Relaxed structures from a DFT study of B substituting for Si at the coincidence interface of tetragonal MoSi2(110) with Ta-terminated WC-type TaN(0001)

They can include metastable forms and reference structures, such as a clean host or a free molecule. Learned potentials proposed many of the starting structures, and made any amorphous part.

A periodic cell (BMo24N27Si47Ta36), relaxed in r2SCAN with the first 30 atoms held:
135
Lattice="9.0347 0 0 4.4959 7.8367 0 -0.1181 0.2051 24.6637" pbc="T T T"
Si 6.396 1.415 0.064
Si 6.456 6.654 0.063
N 3.025 5.264 20.648
N 9.002 5.301 20.585
N 1.533 2.676 20.651
N 4.552 2.669 20.668
N 7.564 2.652 20.658
N 6.036 5.262 20.691
N 4.522 7.891 20.704
N 7.547 7.896 20.689
N 10.575 7.888 20.663
Ta 10.449 4.485 22.004
Ta 9.118 1.787 22.111
Ta 3.07 1.867 22.112
Ta 4.491 4.326 22.139
Ta 7.537 4.374 22.051
Ta 9.072 7.039 22.062
Ta 12.073 6.965 22.113
Ta 6.097 1.79 22.206
Ta 6.049 6.993 22.217
Si 8.618 5.545 24.273
Si 1.763 1.58 24.407
Si 4.114 2.877 24.397
Si 8.509 3.006 24.384
Si 4.082 5.661 24.409
Si 10.723 6.897 24.375
Mo 4.014 0.326 24.519
Mo 8.524 0.362 24.508
Mo 10.94 4.186 24.495
Mo 6.291 4.3 24.497
Si 9.829 3.4 2.038
Si 0.767 0.786 2.082
Si 5.266 0.765 2.148
Mo 3.038 2.08 2.091
Mo 7.562 2.106 2.093
Si 5.294 3.408 2.087
Si 3.028 4.694 2.061
Si 7.55 4.703 2.076
Mo 5.27 6.009 2.106
Mo 9.808 5.998 2.066
Si 12.051 7.315 2.088
Si 7.561 7.324 2.152
Mo 4.17 0.122 4.372
Mo 8.681 0.129 4.356
Si 1.916 1.447 4.352
Si 6.441 1.446 4.373
Si 4.143 2.734 4.353
Si 8.673 2.741 4.374
Mo 6.419 4.048 4.355
Mo 10.932 4.049 4.353
Si 4.159 5.356 4.376
Si 8.684 5.351 4.362
Si 6.392 6.645 4.38
Si 10.909 6.642 4.357
Si 0.774 0.776 6.62
Si 5.273 0.769 6.648
Mo 3.034 2.082 6.628
Mo 7.551 2.078 6.622
Si 5.298 3.395 6.603
Si 9.817 3.397 6.64
Si 3.003 4.682 6.639
Mo 5.28 6.003 6.626
Mo 9.774 5.996 6.642
Si 7.544 7.316 6.646
Si 12.066 7.315 6.623
Si 7.555 4.701 6.691
Si 10.849 6.61 8.832
Mo 4.159 0.11 8.919
Mo 8.714 0.128 8.877
Si 1.917 1.446 8.936
Si 6.427 1.413 8.887
Si 4.153 2.741 8.917
Si 8.664 2.787 8.891
Mo 6.383 4.013 8.851
Mo 10.9 4.058 8.892
Si 4.154 5.354 8.892
B 8.829 5.447 8.881
Si 6.464 6.614 8.894
Si 7.637 4.786 10.736
Si 12.02 7.287 10.88
Mo 7.553 2.034 11.114
Mo 3.034 2.222 11.134
Mo 5.33 5.965 11.125
Mo 9.78 5.977 11.097
Si 0.799 0.705 11.216
Si 5.284 0.694 11.24
Si 5.428 3.398 11.219
Si 9.736 3.402 11.225
Si 3.005 4.788 11.22
Si 7.562 7.356 11.34
Ta 7.543 4.447 13.345
Ta 12.085 7.08 13.408
Ta 6.018 1.84 13.503
Ta 9.092 1.852 13.5
Ta 4.454 4.419 13.478
Ta 10.642 4.412 13.507
Ta 3.06 1.677 13.623
Ta 6.013 7.042 13.559
Ta 9.081 7.043 13.556
N 7.558 2.675 14.901
N 6.033 5.292 14.915
N 9.068 5.293 14.922
N 1.544 2.675 14.968
N 4.539 2.682 14.973
N 3.044 5.292 14.95
N 7.541 7.844 15.035
N 4.526 7.915 14.959
N 10.567 7.921 14.955
Ta 7.551 4.413 16.326
Ta 3.041 1.794 16.407
Ta 6.054 1.807 16.374
Ta 9.065 1.808 16.37
Ta 4.542 4.415 16.365
Ta 10.562 4.415 16.357
Ta 6.036 7.018 16.399
Ta 9.053 7.019 16.387
Ta 12.065 7.035 16.356
N 1.53 2.669 17.808
N 4.552 2.67 17.823
N 7.553 2.671 17.797
N 3.035 5.289 17.795
N 6.042 5.281 17.805
N 9.046 5.278 17.783
N 4.527 7.893 17.815
N 7.534 7.89 17.831
N 10.562 7.9 17.808
Ta 9.066 1.796 19.242
Ta 4.538 4.41 19.25
Ta 7.541 4.411 19.211
Ta 10.553 4.412 19.211
Ta 9.043 7.027 19.229
Ta 12.063 7.018 19.241
Ta 3.039 1.796 19.259
Ta 6.059 1.795 19.258
Ta 6.034 7.021 19.276

A slab (BMo24N27Si47Ta36), relaxed in r2SCAN with the first 30 atoms held:
135
Lattice="9.0347 0 0 4.4959 7.8367 0 0 0 35.28" pbc="T T F"
N 6.079 0.051 13.647
N 7.564 2.652 13.641
N 10.568 2.676 13.634
N 3.025 5.264 13.631
N 9.002 5.301 13.569
N 3.051 0.059 13.673
N 9.061 0.054 13.688
N 4.552 2.669 13.652
N 6.036 5.262 13.674
Ta 7.537 4.374 15.035
Ta 10.449 4.485 14.988
Ta 9.072 7.039 15.046
Ta 9.118 1.787 15.095
Ta 3.07 1.867 15.096
Ta 4.491 4.326 15.123
Ta 12.073 6.965 15.097
Ta 6.097 1.79 15.19
Ta 6.049 6.993 15.201
Si 8.618 5.545 17.257
Si 1.763 1.58 17.391
Si 4.114 2.877 17.381
Si 8.509 3.006 17.367
Si 4.082 5.661 17.393
Si 10.723 6.897 17.359
Mo 4.014 0.326 17.503
Mo 8.524 0.362 17.492
Mo 10.94 4.186 17.479
Mo 6.291 4.3 17.481
Si 6.278 1.62 17.712
Si 6.337 6.859 17.71
B 7.552 0.923 5.237
Ta 3.037 1.803 6.514
Ta 6.005 1.821 6.485
Ta 9.103 1.82 6.483
Ta 4.528 4.403 6.514
Ta 10.566 4.403 6.508
Ta 7.546 4.472 6.511
Ta 6.089 6.988 6.518
Ta 8.991 6.99 6.512
Ta 12.058 6.97 6.484
N 0.036 0.049 7.949
N 6.049 0.051 7.946
N 7.551 2.67 7.946
N 3.039 0.048 7.976
N 1.557 2.68 7.97
N 4.512 2.682 7.975
N 3.03 5.246 7.971
N 6.043 5.283 7.976
N 9.044 5.282 7.968
Ta 3.037 1.792 9.37
Ta 6.05 1.793 9.355
Ta 9.058 1.792 9.352
Ta 4.538 4.409 9.371
Ta 7.545 4.401 9.36
Ta 10.556 4.409 9.357
Ta 6.028 7.023 9.375
Ta 9.05 7.024 9.361
Ta 12.058 7.022 9.353
N 0.032 0.052 10.803
N 3.034 0.053 10.809
N 6.059 0.061 10.795
N 1.528 2.661 10.793
N 4.546 2.662 10.808
N 7.548 2.656 10.794
N 3.031 5.28 10.793
N 6.035 5.285 10.809
N 9.046 5.281 10.784
Ta 3.037 1.793 12.24
Ta 6.056 1.791 12.245
Ta 9.066 1.792 12.228
Ta 4.535 4.407 12.242
Ta 7.538 4.409 12.21
Ta 10.551 4.409 12.201
Ta 9.04 7.026 12.214
Ta 12.061 7.016 12.229
Ta 6.033 7.02 12.261
Si 0.653 0.996 19.724
Mo 2.923 2.288 19.722
Mo 7.447 2.316 19.729
Si 5.175 3.614 19.726
Si 9.711 3.608 19.683
Si 2.914 4.904 19.704
Si 7.436 4.913 19.719
Mo 5.152 6.217 19.742
Mo 9.691 6.207 19.696
Si 11.933 7.523 19.731
Si 5.152 0.976 19.793
Si 7.443 7.531 19.795
Mo 4.055 0.333 21.997
Mo 8.566 0.341 21.981
Si 1.798 1.655 21.992
Si 6.324 1.656 22.013
Si 4.033 2.949 21.992
Si 8.561 2.95 22.009
Mo 6.305 4.26 21.981
Mo 10.818 4.26 21.975
Si 4.042 5.567 22.016
Si 8.574 5.565 21.998
Si 6.276 6.862 22.015
Si 10.8 6.856 21.99
Mo 2.922 2.3 24.228
Mo 7.432 2.306 24.241
Mo 5.168 6.208 24.243
Si 0.648 0.984 24.279
Si 5.181 0.99 24.279
Si 5.185 3.611 24.262
Si 9.7 3.61 24.259
Si 2.906 4.908 24.272
Si 7.422 4.906 24.268
Mo 9.689 6.219 24.251
Si 7.427 7.525 24.268
Si 11.947 7.527 24.259
Mo 4.046 0.342 26.485
Mo 8.596 0.354 26.452
Si 1.796 1.648 26.514
Si 4.042 2.949 26.52
Mo 10.818 4.25 26.483
Mo 6.303 4.258 26.497
Si 6.339 1.622 26.578
Si 8.543 2.941 26.551
Si 4.032 5.601 26.577
Si 8.583 5.579 26.552
Si 6.273 6.856 26.552
Si 10.817 6.872 26.589
Mo 2.9 2.287 28.643
Si 0.64 0.979 28.718
Mo 7.413 2.31 28.72
Si 7.415 4.902 28.736
Mo 5.164 6.191 28.72
Mo 9.694 6.223 28.709
Si 5.123 1.008 28.786
Si 5.148 3.589 28.752
Si 9.726 3.596 28.751
Si 2.896 4.852 28.785
Si 7.432 7.557 28.752

A slab (BMo24N27Si47Ta36), relaxed in r2SCAN with the first 30 atoms held:
135
Lattice="9.0347 0 0 4.4959 7.8367 0 0 0 35.28" pbc="T T F"
N 6.079 0.051 13.647
N 7.564 2.652 13.641
N 10.568 2.676 13.634
N 3.025 5.264 13.631
N 9.002 5.301 13.569
N 3.051 0.059 13.673
N 9.061 0.054 13.688
N 4.552 2.669 13.652
N 6.036 5.262 13.674
Ta 7.537 4.374 15.035
Ta 10.449 4.485 14.988
Ta 9.072 7.039 15.046
Ta 9.118 1.787 15.095
Ta 3.07 1.867 15.096
Ta 4.491 4.326 15.123
Ta 12.073 6.965 15.097
Ta 6.097 1.79 15.19
Ta 6.049 6.993 15.201
Si 8.618 5.545 17.257
Si 1.763 1.58 17.391
Si 4.114 2.877 17.381
Si 8.509 3.006 17.367
Si 4.082 5.661 17.393
Si 10.723 6.897 17.359
Mo 4.014 0.326 17.503
Mo 8.524 0.362 17.492
Mo 10.94 4.186 17.479
Mo 6.291 4.3 17.481
Si 6.278 1.62 17.712
Si 6.337 6.859 17.71
Ta 3.038 1.795 6.507
Ta 6.049 1.796 6.507
Ta 9.061 1.794 6.506
Ta 4.537 4.408 6.507
Ta 7.546 4.408 6.502
Ta 10.56 4.407 6.5
Ta 6.034 7.02 6.509
Ta 9.046 7.021 6.503
Ta 12.059 7.02 6.506
N 0.031 0.053 7.975
N 3.039 0.054 7.974
N 6.055 0.055 7.971
N 1.529 2.664 7.97
N 4.541 2.666 7.975
N 7.552 2.664 7.971
N 3.03 5.279 7.97
N 6.037 5.28 7.973
N 9.05 5.279 7.965
Ta 10.559 4.407 9.349
Ta 3.037 1.795 9.363
Ta 6.049 1.794 9.364
Ta 9.06 1.793 9.361
Ta 4.536 4.407 9.363
Ta 7.545 4.407 9.353
Ta 6.033 7.02 9.369
Ta 9.045 7.021 9.354
Ta 12.058 7.02 9.361
N 0.035 0.051 10.81
N 3.035 0.054 10.807
N 6.056 0.059 10.803
N 1.53 2.661 10.796
N 4.545 2.662 10.811
N 7.548 2.659 10.801
N 3.031 5.278 10.796
N 6.034 5.284 10.806
N 9.047 5.28 10.782
Ta 3.037 1.793 12.238
Ta 6.055 1.791 12.248
Ta 9.066 1.792 12.231
Ta 4.535 4.407 12.24
Ta 7.538 4.409 12.208
Ta 10.551 4.409 12.199
Ta 9.04 7.026 12.212
Ta 12.061 7.015 12.232
Ta 6.034 7.02 12.259
Si 0.652 0.995 19.722
Mo 2.922 2.289 19.728
Mo 7.446 2.315 19.736
Si 5.177 3.615 19.721
Si 9.712 3.609 19.678
Si 2.913 4.904 19.7
Si 7.436 4.913 19.716
Mo 5.154 6.217 19.748
Mo 9.693 6.207 19.706
Si 11.934 7.523 19.728
Si 5.152 0.975 19.791
Si 7.445 7.533 19.792
Mo 4.056 0.337 22.004
Mo 8.567 0.339 21.991
Si 1.801 1.659 21.985
Si 6.324 1.655 22.015
Si 4.036 2.95 21.98
Si 8.561 2.95 22.005
Mo 6.305 4.261 21.99
Mo 10.82 4.26 21.981
Si 4.042 5.567 22.003
Si 8.577 5.567 21.994
Si 6.28 6.861 22.01
Si 10.8 6.858 21.997
Si 0.648 0.983 24.245
Mo 2.916 2.304 24.238
Si 5.162 0.986 24.297
Mo 7.439 2.298 24.253
Si 5.184 3.606 24.26
Si 9.7 3.624 24.254
Si 2.903 4.911 24.26
Si 7.43 4.897 24.261
Mo 5.172 6.216 24.255
Mo 9.688 6.216 24.257
Si 7.441 7.53 24.264
Si 11.953 7.529 24.286
Si 1.785 1.784 26.42
Mo 4.039 0.338 26.501
Mo 8.606 0.348 26.521
Si 6.327 1.623 26.548
Si 8.543 2.952 26.549
Mo 6.299 4.239 26.499
Mo 10.825 4.275 26.499
Si 6.333 6.723 26.458
Si 4.043 2.947 26.555
Si 4.051 5.578 26.566
Si 8.585 5.576 26.601
Si 10.779 6.881 26.562
B 1.886 0.336 27.834
Mo 2.879 2.246 28.674
Mo 7.408 2.301 28.664
Mo 9.689 6.197 28.744
Mo 5.21 6.281 28.683
Si 5.163 0.973 28.808
Si 5.206 3.61 28.817
Si 9.693 3.6 28.793
Si 7.402 4.831 28.838
Si 2.863 4.896 28.774
Si 11.933 7.54 28.78
Si 9.504 1.028 29.115

A slab (BMo24N27Si47Ta36), relaxed in r2SCAN with the first 30 atoms held:
135
Lattice="9.0347 0 0 4.4959 7.8367 0 0 0 35.28" pbc="T T F"
N 6.079 0.051 13.647
N 7.564 2.652 13.641
N 10.568 2.676 13.634
N 3.025 5.264 13.631
N 9.002 5.301 13.569
N 3.051 0.059 13.673
N 9.061 0.054 13.688
N 4.552 2.669 13.652
N 6.036 5.262 13.674
Ta 7.537 4.374 15.035
Ta 10.449 4.485 14.988
Ta 9.072 7.039 15.046
Ta 9.118 1.787 15.095
Ta 3.07 1.867 15.096
Ta 4.491 4.326 15.123
Ta 12.073 6.965 15.097
Ta 6.097 1.79 15.19
Ta 6.049 6.993 15.201
Si 8.618 5.545 17.257
Si 1.763 1.58 17.391
Si 4.114 2.877 17.381
Si 8.509 3.006 17.367
Si 4.082 5.661 17.393
Si 10.723 6.897 17.359
Mo 4.014 0.326 17.503
Mo 8.524 0.362 17.492
Mo 10.94 4.186 17.479
Mo 6.291 4.3 17.481
Si 6.278 1.62 17.712
Si 6.337 6.859 17.71
Ta 3.038 1.795 6.507
Ta 6.049 1.796 6.507
Ta 9.061 1.794 6.506
Ta 4.537 4.408 6.507
Ta 7.546 4.407 6.503
Ta 10.56 4.407 6.5
Ta 6.034 7.02 6.509
Ta 9.046 7.021 6.503
Ta 12.059 7.02 6.506
N 0.031 0.053 7.975
N 3.039 0.054 7.974
N 6.055 0.055 7.971
N 1.529 2.663 7.97
N 4.541 2.665 7.975
N 7.552 2.664 7.971
N 3.03 5.279 7.97
N 6.037 5.28 7.973
N 9.05 5.279 7.965
Ta 10.559 4.407 9.349
Ta 3.037 1.794 9.363
Ta 6.049 1.794 9.364
Ta 9.06 1.793 9.361
Ta 4.536 4.407 9.363
Ta 7.545 4.407 9.353
Ta 6.033 7.02 9.369
Ta 9.045 7.021 9.354
Ta 12.058 7.02 9.361
N 0.035 0.051 10.81
N 3.035 0.054 10.807
N 6.056 0.059 10.803
N 1.53 2.661 10.796
N 4.545 2.662 10.811
N 7.548 2.659 10.801
N 3.031 5.278 10.796
N 6.034 5.284 10.806
N 9.046 5.28 10.782
Ta 3.037 1.793 12.238
Ta 6.055 1.791 12.248
Ta 9.066 1.792 12.231
Ta 4.535 4.407 12.24
Ta 7.538 4.409 12.208
Ta 10.551 4.409 12.199
Ta 9.039 7.026 12.212
Ta 12.061 7.015 12.232
Ta 6.034 7.02 12.259
Si 0.654 0.995 19.724
Mo 2.923 2.288 19.722
Mo 7.448 2.316 19.73
Si 5.176 3.615 19.724
Si 9.713 3.608 19.68
Si 2.915 4.904 19.704
Si 7.436 4.913 19.717
Mo 5.154 6.217 19.746
Mo 9.692 6.206 19.697
Si 11.935 7.523 19.728
Si 5.15 0.974 19.794
Si 7.443 7.531 19.794
Mo 4.054 0.333 21.999
Mo 8.568 0.342 21.985
Si 1.803 1.654 21.992
Si 6.325 1.657 22.005
Si 4.033 2.948 21.99
Si 8.565 2.952 22.002
Mo 6.306 4.259 21.983
Mo 10.821 4.26 21.974
Si 4.046 5.568 22.022
Si 8.572 5.567 21.995
Si 6.282 6.864 22.022
Si 10.8 6.856 21.987
Mo 2.919 2.3 24.237
Mo 7.439 2.3 24.243
Mo 9.686 6.214 24.239
Si 0.661 0.984 24.259
Si 5.172 0.986 24.25
Si 5.185 3.612 24.257
Si 9.703 3.61 24.257
Si 2.903 4.904 24.259
Si 7.421 4.912 24.259
Mo 5.173 6.22 24.262
Si 7.401 7.509 24.335
Si 11.951 7.528 24.257
Mo 8.594 0.325 26.488
Mo 4.083 0.355 26.467
Si 1.819 1.585 26.521
Si 6.322 1.652 26.529
Si 4.024 2.946 26.527
Si 8.549 2.942 26.523
Mo 6.302 4.284 26.488
Mo 10.813 4.253 26.487
Si 4.081 5.587 26.514
Si 8.52 5.616 26.521
Si 10.796 6.851 26.527
B 6.105 6.76 26.593
Si 7.355 7.483 28.524
Mo 5.172 6.219 28.635
Si 0.626 0.984 28.746
Mo 2.914 2.272 28.677
Mo 7.435 2.296 28.674
Si 9.715 3.617 28.74
Si 2.868 4.884 28.741
Si 7.404 4.88 28.746
Mo 9.66 6.224 28.677
Si 5.14 0.968 28.76
Si 5.201 3.619 28.753
Si 11.966 7.538 28.753
